Relaxed structures: P21/c Ba2TiO4(001) on P42/mmc PtS(110)

2 cells of Ba2TiO4(001) on 3 of PtS(110), with [100] along [001]; the film is strained by +0.4% and −3.6% in the plane and +1.7% along its normal. The learned potential PET-MAD placed the film on the substrate, for up to three pairs of terminations. DFT then relaxed up to 6 Å on each side of the interface, with the rest of the substrate held and the rest of the film rigid, and the same atoms of each slab alone.

The interface (32 Ba, 64 O, 54 Pt, 54 S and 16 Ti atoms), relaxed in r2SCAN+rVV10:
220
Lattice="0 6.1213 0 -14.7493 0 0 0 0 56" pbc="T T F"
Pt -11.448 5.683 6.816
Pt -6.532 5.683 6.816
Pt -1.615 5.683 6.816
S -10.036 1.291 6.883
S -5.12 1.291 6.883
S -0.203 1.291 6.883
S -14.565 4.382 6.892
S -9.649 4.382 6.892
S -4.732 4.382 6.892
Pt -11.001 2.947 8.145
Pt -6.084 2.947 8.145
Pt -1.168 2.947 8.145
Pt -13.614 6.05 8.251
Pt -8.697 6.05 8.251
Pt -3.781 6.05 8.251
S -12.332 1.514 9.423
S -7.416 1.514 9.423
S -2.499 1.514 9.423
S -12.24 4.539 9.44
S -7.324 4.539 9.44
S -2.407 4.539 9.44
Pt -11.043 6.115 10.628
Pt -6.127 6.115 10.628
Pt -1.21 6.115 10.628
Pt -13.502 3.052 10.669
Pt -8.586 3.052 10.669
Pt -3.67 3.052 10.669
S -9.833 1.53 11.872
S -4.916 1.53 11.872
S 0 1.53 11.872
S -9.833 4.591 11.872
S -4.916 4.591 11.872
S 0 4.591 11.872
Pt -13.52 0 13.101
Pt -8.604 0 13.101
Pt -3.687 0 13.101
Pt -11.062 3.061 13.101
Pt -6.146 3.061 13.101
Pt -1.229 3.061 13.101
S -12.291 1.53 14.33
S -7.375 1.53 14.33
S -2.458 1.53 14.33
S -12.291 4.591 14.33
S -7.375 4.591 14.33
S -2.458 4.591 14.33
Pt -11.062 0 15.559
Pt -6.146 0 15.559
Pt -1.229 0 15.559
Pt -13.52 3.061 15.559
Pt -8.604 3.061 15.559
Pt -3.687 3.061 15.559
S -9.833 1.53 16.789
S -4.916 1.53 16.789
S 0 1.53 16.789
S -9.833 4.591 16.789
S -4.916 4.591 16.789
S 0 4.591 16.789
Pt -13.52 0 18.018
Pt -8.604 0 18.018
Pt -3.687 0 18.018
Pt -11.062 3.061 18.018
Pt -6.146 3.061 18.018
Pt -1.229 3.061 18.018
S -12.291 1.53 19.247
S -7.375 1.53 19.247
S -2.458 1.53 19.247
S -12.291 4.591 19.247
S -7.375 4.591 19.247
S -2.458 4.591 19.247
Pt -11.062 0 20.476
Pt -6.146 0 20.476
Pt -1.229 0 20.476
Pt -13.52 3.061 20.476
Pt -8.604 3.061 20.476
Pt -3.687 3.061 20.476
S -9.833 1.53 21.705
S -4.916 1.53 21.705
S 0 1.53 21.705
S -9.833 4.591 21.705
S -4.916 4.591 21.705
S 0 4.591 21.705
Pt -8.536 0 22.858
Pt -6.121 3.064 22.904
Pt -1.264 3.058 22.945
Pt -13.498 6.117 22.92
Pt -11.037 3.058 22.985
Pt -3.725 6.115 22.974
S -7.308 1.491 24.086
S -7.353 4.618 24.088
S -12.311 1.524 24.185
S -2.485 1.528 24.188
S -12.324 4.576 24.188
S -2.535 4.555 24.216
Pt -8.73 3.083 25.135
Pt -13.668 3.044 25.296
Pt -11.104 6.103 25.436
Pt -1.269 6.099 25.408
Pt -3.722 2.98 25.498
Pt -6.058 6.019 25.462
S -9.713 1.49 26.476
S -9.727 4.608 26.544
S -0.127 1.59 26.587
Pt -6.603 2.555 26.611
S -0.122 4.495 26.604
S -4.736 1.316 26.788
S -5.216 4.321 26.773
Pt -1.44 3.035 27.776
Pt -10.1 3.002 28.086
Ba -7.84 6.072 28.92
O -2.354 1.618 29.167
Ba -0.302 6.091 29.173
O -2.214 4.335 29.441
O -9.971 1.481 29.565
O -9.865 4.352 29.707
Ba -4.988 2.799 30.036
O -5.356 0.202 30.428
Ba -12.415 2.815 30.439
Ti -1.752 2.817 30.398
Ti -9.146 2.821 30.519
O -12.75 0.153 30.557
O -7.427 2.394 30.564
O -0.077 2.337 30.793
O -7.875 5.357 31.605
O -0.497 5.384 31.824
O -2.796 2.607 31.878
Ba -2.971 5.826 31.915
Ba -10.296 5.881 31.976
Ti -6.183 5.913 31.979
O -9.999 2.61 32.103
Ti -13.537 5.909 32.128
O -5.294 4.432 32.57
O -12.675 4.403 32.687
O -13.217 1.143 33.311
O -5.924 1.077 33.267
Ba -7.624 3.096 33.399
Ba -0.32 3.075 33.408
Ba -11.406 2.851 34.432
Ba -4.031 2.851 34.432
O -9.495 4.721 34.52
O -2.12 4.721 34.52
O -8.998 1.497 35.077
O -1.623 1.497 35.077
Ba -13.982 0.095 35.708
Ba -6.607 0.095 35.708
Ti -9.797 6.088 35.669
Ti -2.423 6.088 35.669
O -13.771 3.522 35.782
O -6.397 3.522 35.782
O -11.54 0.231 35.874
O -4.165 0.231 35.874
O -11.277 2.925 37.218
O -3.902 2.925 37.218
O -9.046 5.768 37.312
O -1.671 5.768 37.312
Ba -8.833 3.072 37.38
Ba -1.458 3.072 37.38
Ti -13.019 3.199 37.422
Ti -5.644 3.199 37.422
O -13.823 1.671 38.016
O -6.449 1.671 38.016
O -13.32 4.566 38.573
O -5.945 4.566 38.573
Ba -11.411 0.317 38.658
Ba -4.036 0.317 38.658
Ba -7.716 0.067 39.756
Ba -0.342 0.067 39.756
O -9.708 1.926 39.889
O -2.333 1.926 39.889
O -10.088 4.839 40.382
O -2.713 4.839 40.382
Ti -9.33 3.311 41.002
Ti -1.955 3.311 41.002
O -12.745 0.786 41.089
O -5.371 0.786 41.089
Ba -12.515 3.461 41.056
Ba -5.141 3.461 41.056
O -7.588 3.62 41.179
O -0.213 3.62 41.179
O -7.853 0.165 42.562
O -0.478 0.165 42.562
Ba -10.301 0.337 42.685
Ba -2.927 0.337 42.685
Ti -13.486 0.487 42.739
Ti -6.112 0.487 42.739
O -10.068 3.006 42.653
O -2.693 3.006 42.653
O -12.732 5.083 43.367
O -5.357 5.083 43.367
O -13.112 1.875 43.851
O -5.737 1.875 43.851
Ba -7.726 3.731 43.985
Ba -0.351 3.731 43.985
Ba -11.408 3.477 45.062
Ba -4.034 3.477 45.062
O -9.471 5.369 45.326
O -2.096 5.369 45.326
O -9.051 2.18 45.799
O -1.677 2.18 45.799
O -13.626 4.09 46.344
O -6.251 4.09 46.344
Ti -9.914 0.675 46.383
Ti -2.539 0.675 46.383
Ba -14.102 0.715 46.482
Ba -6.727 0.715 46.482
O -11.66 1.043 46.524
O -4.285 1.043 46.524
Ba -8.75 3.861 47.981
Ba -1.376 3.861 47.981
O -9.364 0.337 48.054
O -1.99 0.337 48.054
Ti -12.963 3.908 48.059
Ti -5.588 3.908 48.059
O -11.192 3.546 48.274
O -3.818 3.546 48.274
O -13.834 2.462 48.674
O -6.46 2.462 48.674
O -13.497 5.452 48.787
O -6.123 5.452 48.787
Ba -11.7 1.02 49.229
Ba -4.325 1.02 49.229

The strained slab of P21/c Ba2TiO4(001) alone (32 Ba, 64 O and 16 Ti atoms), relaxed in r2SCAN+rVV10:
112
Lattice="0 6.1213 0 -14.7493 0 0 0 0 33.6" pbc="T T F"
Ba -8.019 5.587 6.798
Ba -0.644 5.587 6.796
O -9.831 1.147 7.208
O -2.457 1.147 7.207
O -10.169 4.142 7.353
O -2.795 4.142 7.351
O -7.533 3.052 7.739
O -0.158 3.052 7.735
O -13.061 0.133 7.959
O -5.686 0.133 7.96
Ti -9.299 2.686 7.955
Ti -1.924 2.686 7.953
Ba -12.454 2.742 8.091
Ba -5.079 2.743 8.092
O -7.979 5.569 9.483
O -0.605 5.568 9.481
Ba -10.428 5.876 9.538
Ba -3.053 5.876 9.536
Ti -13.611 5.935 9.632
Ti -6.236 5.936 9.633
O -9.959 2.494 9.674
O -2.584 2.495 9.673
O -12.757 4.432 10.235
O -5.382 4.433 10.236
O -13.169 1.258 10.669
O -5.794 1.259 10.67
Ba -7.746 3.131 10.963
Ba -0.371 3.131 10.963
Ba -11.423 2.881 12.026
Ba -4.048 2.881 12.026
O -9.512 4.752 12.114
O -2.138 4.752 12.114
O -9.015 1.528 12.671
O -1.641 1.528 12.671
Ba -13.999 0.125 13.302
Ba -6.624 0.125 13.302
Ti -9.815 6.119 13.263
Ti -2.44 6.119 13.263
O -13.788 3.553 13.376
O -6.414 3.553 13.376
O -11.557 0.261 13.468
O -4.182 0.261 13.468
O -11.294 2.956 14.812
O -3.92 2.956 14.812
O -9.063 5.799 14.905
O -1.688 5.799 14.905
Ba -8.85 3.102 14.974
Ba -1.476 3.102 14.974
Ti -13.036 3.229 15.016
Ti -5.661 3.229 15.016
O -13.84 1.702 15.61
O -6.466 1.702 15.61
O -13.337 4.596 16.166
O -5.962 4.596 16.166
Ba -11.428 0.347 16.252
Ba -4.053 0.347 16.252
Ba -7.734 0.098 17.35
Ba -0.359 0.098 17.35
O -9.725 1.956 17.483
O -2.351 1.956 17.483
O -10.105 4.87 17.976
O -2.73 4.87 17.976
Ti -9.347 3.341 18.596
Ti -1.973 3.341 18.596
O -12.762 0.816 18.683
O -5.388 0.816 18.683
Ba -12.533 3.491 18.65
Ba -5.158 3.491 18.65
O -7.605 3.651 18.773
O -0.23 3.651 18.773
O -7.87 0.195 20.157
O -0.495 0.195 20.157
O -10.085 3.037 20.247
O -2.71 3.037 20.247
Ba -10.318 0.368 20.279
Ba -2.944 0.368 20.279
Ti -13.504 0.518 20.333
Ti -6.129 0.518 20.333
O -12.749 5.113 20.961
O -5.374 5.113 20.961
O -13.129 1.905 21.445
O -5.754 1.905 21.445
Ba -7.743 3.762 21.579
Ba -0.368 3.762 21.579
Ba -11.425 3.507 22.656
Ba -4.051 3.507 22.656
O -9.488 5.399 22.92
O -2.114 5.399 22.92
O -9.068 2.211 23.393
O -1.694 2.211 23.393
O -13.643 4.12 23.938
O -6.269 4.12 23.938
Ti -9.931 0.706 23.977
Ti -2.556 0.706 23.977
Ba -14.119 0.746 24.076
Ba -6.745 0.746 24.076
O -11.677 1.074 24.118
O -4.302 1.074 24.118
O -9.381 0.367 25.648
O -2.007 0.367 25.648
Ba -8.767 3.891 25.575
Ba -1.393 3.891 25.575
Ti -12.98 3.938 25.652
Ti -5.605 3.938 25.652
O -11.209 3.576 25.868
O -3.835 3.576 25.868
O -13.851 2.492 26.268
O -6.477 2.492 26.268
O -13.514 5.482 26.381
O -6.14 5.482 26.381
Ba -11.717 1.05 26.823
Ba -4.343 1.05 26.823
